Relaxed structures from a DFT study of one Na atom on free-standing graphene with a divacancy whose 4 rim atoms each carry one H

They can include metastable forms and reference structures, such as a clean host or a free molecule. Learned potentials proposed many of the starting structures, and made any amorphous part.

A slab (C70H4Na, net moment 0.9 μB), relaxed in r2SCAN+rVV10:
75
Lattice="14.7285 0 0 -7.3642 12.7552 0 0 0 14" pbc="T T F"
H -6.73 11.937 5.637
H 13.692 0.151 5.692
C 7.98 10.901 5.924
C 6.742 10.245 5.988
C 5.485 10.975 6.018
C 5.441 12.368 5.978
C 6.737 8.843 6.229
C 11.667 0.353 6.327
C 7.979 8.143 6.338
C -5.526 10.286 6.265
C 4.28 10.267 6.259
C 5.511 8.142 6.37
C 4.284 8.855 6.374
C 9.211 8.857 6.371
C 3.061 10.988 6.375
C 3.065 12.406 6.417
C 9.21 0.362 6.536
C 6.755 6.027 6.527
C 9.214 6.028 6.544
C 5.524 6.735 6.509
C 7.983 6.73 6.47
C -4.292 8.158 6.505
C 3.063 8.158 6.511
C -3.07 8.878 6.539
C 1.836 8.87 6.533
C 1.834 10.285 6.487
C -4.314 11.012 6.548
C 6.754 0.368 6.634
C 9.22 1.779 6.565
C 11.687 1.77 6.58
C 7.993 2.489 6.611
C 10.46 2.478 6.592
C 7.988 3.905 6.608
C 10.447 3.903 6.629
C 6.761 4.614 6.614
C 9.22 4.609 6.596
C -3.063 6.036 6.618
C 4.298 6.036 6.62
C 3.071 6.746 6.618
C 10.438 6.741 6.554
C -1.839 6.751 6.638
C -1.844 8.17 6.591
C 0.61 8.166 6.608
C -0.616 8.875 6.598
C -3.086 10.301 6.57
C -0.622 10.292 6.596
C -1.848 11.002 6.623
C 0.61 10.997 6.558
C 0.616 12.413 6.575
C 6.761 1.785 6.657
C 5.537 2.497 6.732
C 5.534 3.912 6.697
C 4.306 4.625 6.722
C 11.67 4.621 6.653
C -0.612 6.048 6.716
C 1.845 6.045 6.714
C 0.615 6.753 6.684
C -1.838 12.421 6.659
C 4.304 0.378 6.762
C 4.308 1.793 6.825
C 12.906 2.498 6.827
C -1.831 3.92 6.758
C 3.083 3.929 6.839
C -0.607 4.631 6.813
C 1.853 4.638 6.833
C -4.3 12.432 6.808
C 3.088 2.515 6.932
C 0.626 3.936 6.92
C 1.92 0.419 7.118
C 1.877 1.81 7.119
C 0.618 2.534 7.12
C -0.609 1.879 7.152
H -6.367 12.652 7.292
H 14.097 0.832 7.395
Na 7.761 9.953 8.363

A slab (C70H4Na), relaxed in r2SCAN+rVV10:
75
Lattice="14.7285 0 0 -7.3642 12.7552 0 0 0 14" pbc="T T F"
H -6.736 11.925 5.629
H 13.687 0.14 5.689
C 7.975 10.891 5.921
C 6.741 10.236 5.998
C 5.481 10.969 6.03
C 5.438 12.358 5.982
C 6.734 8.836 6.249
C 11.664 0.347 6.333
C 7.977 8.135 6.349
C -5.528 10.278 6.264
C 4.277 10.259 6.278
C 5.51 8.135 6.393
C 4.282 8.849 6.397
C 9.208 8.85 6.374
C 3.058 10.981 6.389
C 3.064 12.398 6.426
C 9.207 0.355 6.542
C 6.753 6.019 6.542
C 5.521 6.729 6.528
C 7.981 6.723 6.482
C -4.294 8.15 6.507
C 3.061 8.151 6.53
C -3.074 8.872 6.539
C 1.833 8.863 6.547
C 1.832 10.277 6.5
C -4.319 11.006 6.542
C 6.752 0.362 6.635
C 9.219 1.772 6.571
C 11.687 1.762 6.584
C 7.991 2.483 6.616
C 10.458 2.471 6.597
C 7.988 3.897 6.615
C 10.446 3.895 6.633
C 6.758 4.608 6.624
C 9.217 4.602 6.603
C -3.064 6.029 6.621
C 4.297 6.03 6.636
C 9.213 6.02 6.551
C -1.842 6.745 6.641
C 3.068 6.74 6.634
C 10.435 6.734 6.559
C -1.846 8.163 6.594
C 0.609 8.159 6.617
C -0.62 8.869 6.603
C -3.088 10.294 6.567
C -0.624 10.285 6.598
C -1.852 10.996 6.62
C 0.607 10.991 6.564
C 0.614 12.405 6.579
C 6.759 1.778 6.659
C 5.535 2.491 6.733
C 5.532 3.905 6.704
C 4.303 4.619 6.73
C 11.667 4.615 6.657
C -0.614 6.041 6.72
C 1.844 6.038 6.723
C 0.612 6.747 6.692
C -1.84 12.414 6.656
C 4.301 0.371 6.757
C 4.305 1.786 6.822
C 12.904 2.491 6.827
C -1.833 3.913 6.76
C 3.081 3.921 6.84
C -0.61 4.625 6.814
C 1.85 4.631 6.835
C -4.302 12.425 6.799
C 3.086 2.509 6.926
C 0.624 3.93 6.919
C 1.917 0.414 7.11
C 1.875 1.802 7.112
C 0.614 2.528 7.116
C -0.61 1.874 7.15
H -6.369 12.645 7.287
H 14.097 0.826 7.393
Na 7.78 9.951 8.371

A slab (C70H4Na, net moment 1 μB), relaxed in r2SCAN+rVV10:
75
Lattice="14.7285 0 0 -7.3642 12.7552 0 0 0 14" pbc="T T F"
H 13.687 0.14 5.703
H -6.722 11.928 5.731
C 6.746 10.224 6.017
C 7.979 10.895 6.034
C 5.482 10.953 6.012
C 5.444 12.356 6.013
C 6.74 8.827 6.259
C 4.275 10.25 6.257
C 11.667 0.344 6.367
C 5.513 8.127 6.372
C 7.978 8.136 6.396
C 4.282 8.838 6.373
C -5.535 10.278 6.392
C 3.057 10.977 6.394
C 5.524 6.722 6.519
C 7.982 6.723 6.513
C 3.06 8.145 6.522
C 9.203 8.852 6.465
C 1.831 10.274 6.52
C 3.064 12.396 6.453
C 9.21 0.352 6.586
C 9.22 1.77 6.618
C 11.688 1.76 6.625
C 10.459 2.469 6.643
C 6.761 4.604 6.648
C 9.218 4.601 6.646
C 4.298 6.025 6.636
C 6.755 6.017 6.553
C 9.212 6.02 6.599
C 3.07 6.734 6.636
C 10.434 6.735 6.624
C -4.3 8.152 6.593
C -3.077 8.87 6.635
C 1.834 8.859 6.56
C 0.608 10.987 6.614
C 0.616 12.403 6.635
C 6.755 0.359 6.707
C 6.762 1.776 6.72
C 7.993 2.48 6.664
C 5.535 3.903 6.736
C 7.988 3.896 6.653
C 10.446 3.894 6.683
C 11.667 4.614 6.715
C -3.066 6.029 6.688
C -1.842 6.744 6.71
C 0.613 6.744 6.733
C -1.849 8.163 6.672
C 0.608 8.157 6.655
C -0.62 8.866 6.667
C -3.092 10.293 6.673
C -0.624 10.284 6.669
C -4.32 11.002 6.659
C -1.85 10.993 6.715
C -1.837 12.411 6.747
C 5.539 2.488 6.791
C -1.833 3.913 6.82
C 4.306 4.615 6.755
C -0.614 6.04 6.778
C 1.844 6.037 6.752
C 4.307 0.369 6.852
C 4.31 1.786 6.898
C 12.906 2.49 6.874
C 3.084 3.922 6.888
C -0.609 4.624 6.876
C 1.855 4.632 6.884
C -4.296 12.422 6.908
C 3.092 2.51 6.996
C 0.628 3.932 6.984
C 1.928 0.419 7.209
C 1.881 1.808 7.189
C -0.603 1.878 7.182
C 0.623 2.533 7.178
H 14.121 0.82 7.362
H -6.351 12.643 7.39
Na 6.487 11.238 8.297

A slab (C70H4Na, net moment 1 μB), relaxed in r2SCAN+rVV10:
75
Lattice="14.7285 0 0 -7.3642 12.7552 0 0 0 14" pbc="T T F"
H 13.681 0.128 5.201
H -6.732 11.909 5.174
C 7.976 10.878 5.483
C 5.433 12.349 5.503
C 6.745 10.229 5.55
C 5.485 10.958 5.556
C 6.739 8.833 5.791
C -5.541 10.267 5.833
C 4.278 10.254 5.795
C 11.662 0.336 5.856
C 5.513 8.132 5.906
C 7.973 8.137 5.9
C 4.284 8.842 5.907
C 9.197 8.847 5.938
C 3.059 10.974 5.907
C 5.522 6.726 6.035
C 7.978 6.721 6.014
C 3.062 8.146 6.035
C 1.83 10.271 6.014
C 3.063 12.39 5.952
C 9.206 0.348 6.064
C 9.214 1.766 6.09
C 11.682 1.759 6.108
C 7.989 2.475 6.134
C 10.454 2.468 6.119
C 7.984 3.894 6.134
C 6.757 4.603 6.135
C 9.211 4.599 6.131
C 4.296 6.026 6.136
C 6.752 6.016 6.058
C 9.205 6.017 6.087
C 3.069 6.734 6.135
C 10.43 6.732 6.1
C -4.303 8.147 6.054
C -1.853 8.157 6.126
C 0.606 8.154 6.132
C -3.08 8.863 6.076
C -0.621 8.862 6.126
C 1.833 8.857 6.056
C -3.091 10.288 6.098
C -0.625 10.277 6.121
C -4.319 10.997 6.082
C -1.853 10.987 6.149
C 0.607 10.982 6.083
C 0.614 12.4 6.1
C 6.753 0.355 6.157
C 6.758 1.77 6.178
C 5.533 2.483 6.25
C 5.53 3.899 6.21
C 10.439 3.89 6.166
C 4.304 4.613 6.232
C 11.661 4.609 6.2
C -3.071 6.027 6.162
C 1.841 6.035 6.233
C -1.847 6.739 6.179
C 0.61 6.74 6.211
C -1.842 12.404 6.186
C 4.303 0.358 6.296
C 4.307 1.779 6.346
C -1.843 3.908 6.314
C 3.08 3.917 6.346
C 1.85 4.627 6.348
C -0.618 6.034 6.254
C 3.088 2.505 6.44
C 12.891 2.483 6.377
C 0.624 3.928 6.447
C -0.615 4.621 6.358
C -4.298 12.406 6.352
C 1.874 1.798 6.618
C 0.619 2.523 6.626
C 1.917 0.395 6.673
C -0.618 1.86 6.695
H 14.095 0.792 6.832
H -6.367 12.604 6.804
Na 0.755 1.28 8.826

A slab (C70H4Na, net moment 0.9 μB), relaxed in r2SCAN+rVV10:
75
Lattice="14.7285 0 0 -7.3642 12.7552 0 0 0 14" pbc="T T F"
H 13.725 0.166 5.655
H -6.701 11.957 5.675
C 5.468 12.385 5.923
C 6.776 10.259 5.989
C 8.004 10.918 5.955
C 5.516 10.984 5.964
C 6.765 8.859 6.217
C 4.303 10.276 6.189
C 11.687 0.378 6.261
C 5.539 8.156 6.323
C 7.999 8.164 6.334
C 4.308 8.863 6.317
C -5.514 10.3 6.299
C 3.076 11.002 6.301
C 3.079 12.426 6.349
C 8.003 6.75 6.445
C 3.083 8.17 6.45
C 9.224 8.877 6.383
C 1.85 10.298 6.423
C 9.224 0.381 6.481
C 9.238 1.799 6.519
C 11.708 1.789 6.549
C 6.776 6.044 6.485
C 9.232 6.046 6.522
C 5.546 6.75 6.457
C 10.455 6.759 6.541
C -4.278 8.176 6.5
C -3.056 8.894 6.527
C 1.855 8.882 6.471
C 0.626 11.013 6.501
C 0.632 12.429 6.52
C 6.772 0.385 6.584
C 6.779 1.802 6.605
C 8.011 2.507 6.563
C 10.477 2.498 6.56
C 5.554 3.928 6.641
C 8.007 3.923 6.566
C 10.465 3.921 6.606
C 6.78 4.631 6.565
C 9.237 4.627 6.567
C 11.689 4.638 6.639
C -3.045 6.053 6.604
C 4.319 6.051 6.561
C -1.821 6.767 6.619
C 0.634 6.767 6.646
C 3.091 6.759 6.561
C -1.828 8.186 6.568
C 0.628 8.181 6.559
C -0.599 8.89 6.559
C -3.071 10.317 6.558
C -0.605 10.308 6.552
C -4.297 11.026 6.554
C -1.83 11.019 6.592
C -1.82 12.436 6.619
C 4.324 0.393 6.729
C 5.556 2.514 6.679
C -1.812 3.937 6.748
C 4.326 4.639 6.665
C -0.593 6.064 6.693
C 1.865 6.06 6.669
C 4.328 1.809 6.781
C 12.929 2.513 6.808
C 3.103 3.943 6.792
C -0.587 4.647 6.799
C 1.874 4.654 6.798
C -4.277 12.446 6.804
C 3.109 2.53 6.89
C 0.648 3.953 6.904
C 1.947 0.432 7.134
C 1.9 1.823 7.101
C -0.584 1.897 7.124
C 0.644 2.552 7.106
H 14.151 0.839 7.317
H -6.312 12.645 7.38
Na 4.733 11.687 8.345
